Relaxed point defects in MgSnZnO4 (P4122)

Each is one defect in a periodic cell, named by the atoms that it adds and removes. Nearby atoms may have rearranged, and its site needn't be the most stable one. Unless it was free, the lattice is the bulk crystal's, which may come from another functional.

Sc in place of one Mg atom (Mg15O64ScSn16Zn16, charge +1), loosely relaxed in r2SCAN:
112
Lattice="6.0979 6.0979 -8.6217 6.0979 -6.0979 -8.6217 -6.0979 6.0979 -8.6217" pbc="T T T"
Mg 4.639 6.085 -23.666
O 6.021 4.583 -23.643
O 4.558 3.2 -21.636
Sn 3.053 4.678 -21.555
Mg 6.101 4.687 -21.557
O 4.563 6.03 -21.628
O 7.645 3.197 -21.479
Zn 4.565 7.622 -20.465
O 2.914 4.56 -19.476
O 6.171 4.568 -19.487
Sn 7.512 3.051 -19.405
O 2.905 1.542 -19.322
O 6.17 1.531 -19.318
O 9.004 1.544 -19.305
O 2.897 7.644 -19.316
Zn 4.589 4.585 -18.318
O 7.62 0.06 -17.322
Sn 3.107 1.43 -17.258
O 1.565 2.903 -17.329
O 7.628 2.91 -17.321
O 1.534 6.17 -17.327
O 1.546 8.998 -17.32
O 4.578 0.06 -17.166
O 10.627 0.053 -17.161
Mg 6.099 1.41 -17.244
Sn 9.092 1.43 -17.229
O 4.571 2.909 -17.167
O 4.568 6.168 -17.159
Sn 3.055 7.517 -17.239
Zn 1.537 4.6 -16.153
Zn 1.548 10.619 -16.136
O -0.085 1.53 -15.152
O 3.195 1.544 -15.184
O 6.029 1.531 -15.171
O 9.293 1.543 -15.164
O -0.064 7.635 -15.169
O 3.199 7.642 -15.163
Mg 4.693 -0.005 -15.086
Sn -1.45 3.068 -15.066
Sn 4.686 3.051 -15.083
Mg -1.409 6.105 -15.09
Mg 4.688 6.1 -15.088
Sn -1.416 9.147 -15.091
O 3.205 -1.545 -15.007
O 6.028 -1.537 -15.003
O 9.292 -1.544 -15.01
O -0.074 4.553 -15.014
O 3.2 4.551 -15.011
O 6.028 4.568 -15.003
Zn 1.557 1.526 -13.987
Zn 7.607 1.524 -13.99
Zn 1.532 7.621 -14.007
O 4.558 -2.904 -13.007
O 4.566 -0.073 -13.015
O -1.548 3.194 -13.006
O 4.554 3.197 -13.009
O -1.531 6.023 -13.02
O 4.565 6.025 -13.012
O 7.649 -2.904 -12.861
Sn 3.053 -1.422 -12.93
Mg 6.098 -1.413 -12.935
O 1.536 -0.073 -12.855
O 1.543 3.194 -12.86
O 7.641 3.2 -12.852
Mg 0.003 4.686 -12.932
Sn 3.048 4.676 -12.937
Mg 6.099 4.688 -12.933
O 1.536 6.025 -12.851
O 7.633 -0.076 -12.846
Zn 4.57 1.524 -11.86
Zn -1.507 7.622 -11.876
Zn 4.543 7.623 -11.881
O 2.901 -1.547 -10.855
O 6.175 -1.545 -10.854
O -3.191 4.554 -10.857
O 0.072 4.562 -10.864
O 2.896 4.553 -10.86
Sn 7.551 -3.031 -10.801
Mg 1.413 0.002 -10.779
Mg 7.51 0.006 -10.776
Sn 1.415 3.043 -10.779
Sn 7.515 3.05 -10.776
O 6.178 4.584 -10.847
Mg 1.408 6.093 -10.781
O 6.185 -4.568 -10.715
O 0.068 1.529 -10.698
O 2.902 1.545 -10.702
O 6.166 1.536 -10.697
Zn 4.564 -1.497 -9.714
Zn 4.553 4.521 -9.732
Zn -1.516 4.556 -9.701
O 1.534 0.072 -8.708
O 1.546 2.899 -8.703
O -4.527 6.151 -8.705
Sc 6.099 -4.724 -8.623
Mg 0.001 1.411 -8.623
Sn 3.049 1.419 -8.625
Mg 6.099 1.413 -8.622
O 4.535 -3.196 -8.538
O 4.567 0.072 -8.539
O -1.542 2.9 -8.544
O 4.555 2.902 -8.547
Zn 1.512 -1.512 -7.55
Zn 1.519 4.555 -7.544
O -0.064 1.53 -6.548
O 3.204 1.546 -6.549
Sn -1.413 3.043 -6.467
O 3.187 -1.538 -6.391
Zn 1.537 1.524 -5.402
Sn 3.049 -1.419 -4.312
O 1.539 -0.068 -4.238
Mg 1.462 -0.013 -2.2

Sc in place of one Sn atom (Mg16O64ScSn15Zn16, charge -1), loosely relaxed in r2SCAN:
112
Lattice="6.0979 6.0979 -8.6217 6.0979 -6.0979 -8.6217 -6.0979 6.0979 -8.6217" pbc="T T T"
Mg 4.685 6.1 -23.71
O 6.025 4.564 -23.627
O 4.557 3.2 -21.635
Mg 6.099 4.69 -21.555
O 4.562 6.027 -21.639
O 7.642 3.199 -21.477
Sn 3.047 4.674 -21.549
O 2.912 4.567 -19.477
O 6.174 4.571 -19.484
O 2.888 1.542 -19.363
Sn 7.517 3.051 -19.4
O 6.177 1.532 -19.332
O 9.002 1.546 -19.325
O 2.904 7.642 -19.323
Zn 4.579 4.542 -18.292
O 7.636 0.076 -17.33
O 1.496 2.92 -17.326
O 7.651 2.906 -17.326
O 1.532 6.174 -17.327
O 1.544 8.992 -17.325
O 4.594 0.046 -17.153
O 10.659 0.076 -17.158
Mg 0.03 1.414 -17.24
Sc 3.051 1.373 -17.244
Mg 6.07 1.414 -17.25
Sn 9.148 1.427 -17.245
O 4.605 2.921 -17.165
O 4.568 6.173 -17.163
Mg 0.003 7.511 -17.244
Sn 3.051 7.514 -17.243
Zn 1.52 4.542 -16.199
Zn 7.608 4.568 -16.167
O -0.078 1.532 -15.158
O 6.037 1.533 -15.164
O 9.294 1.546 -15.165
O -0.072 7.632 -15.169
O 3.196 7.642 -15.165
Mg 4.674 0.012 -15.104
O 3.211 1.542 -15.125
Sn 4.658 3.036 -15.118
Sn -1.417 3.051 -15.089
Mg -1.414 6.098 -15.087
Mg 4.683 6.094 -15.091
Sn -1.42 9.149 -15.085
O 3.191 -1.552 -15.007
O 6.029 -1.536 -15
O 9.29 -1.544 -15.011
O -0.073 4.571 -15.006
O 3.188 4.566 -15.013
O 6.019 4.562 -15.004
Zn 1.556 1.529 -14.033
Zn 7.618 1.526 -14.008
Zn 1.527 7.624 -14.005
O 4.551 -2.902 -13.014
O 4.571 -0.079 -13.008
O -1.543 3.198 -13.012
O 4.556 3.201 -13.015
O -1.533 6.03 -13.017
O 4.563 6.028 -13.018
O 7.641 -2.897 -12.853
Sn 3.05 -1.418 -12.934
Mg 6.103 -1.419 -12.928
O 1.535 -0.068 -12.851
O 7.635 -0.069 -12.85
O 1.543 3.2 -12.855
O 7.647 3.195 -12.855
Sn -3.048 4.679 -12.932
Mg 0.001 4.69 -12.935
Sn 3.052 4.674 -12.941
Mg 6.095 4.678 -12.94
O 1.537 6.027 -12.85
Zn -1.526 1.526 -11.862
Zn 4.578 1.53 -11.874
Zn -1.555 7.627 -11.835
O 2.908 -1.542 -10.855
O 6.178 -1.536 -10.864
O -3.189 4.546 -10.86
O 0.074 4.564 -10.863
O 2.908 4.554 -10.856
O 6.168 4.562 -10.868
Sn 7.541 -3.061 -10.752
Mg 1.416 0.001 -10.781
Mg 7.514 -0.005 -10.778
Sn 1.42 3.052 -10.783
Sn 7.521 3.053 -10.779
Mg 1.415 6.1 -10.778
O 6.161 -4.566 -10.704
O 0.073 1.533 -10.699
O 2.905 1.547 -10.701
O 6.171 1.534 -10.699
Zn 4.591 -1.53 -9.701
Zn -1.519 4.592 -9.678
Zn 4.584 4.583 -9.696
O 1.535 0.074 -8.705
O 1.546 2.902 -8.704
O -4.592 6.144 -8.714
Mg -0.001 1.413 -8.623
Sn 3.051 1.421 -8.622
O 4.548 -3.193 -8.542
O 4.565 0.073 -8.541
O -1.542 2.894 -8.544
O 4.555 2.902 -8.543
Zn -4.578 4.592 -7.568
Zn 1.516 4.582 -7.55
O -0.071 1.534 -6.547
O 3.195 1.546 -6.545
Sn -1.421 3.053 -6.469
O 3.193 -1.542 -6.39
Zn 1.521 1.529 -5.371
O 1.529 -0.08 -4.237
Zn -1.517 1.526 -3.239
Mg 1.425 0.011 -2.142
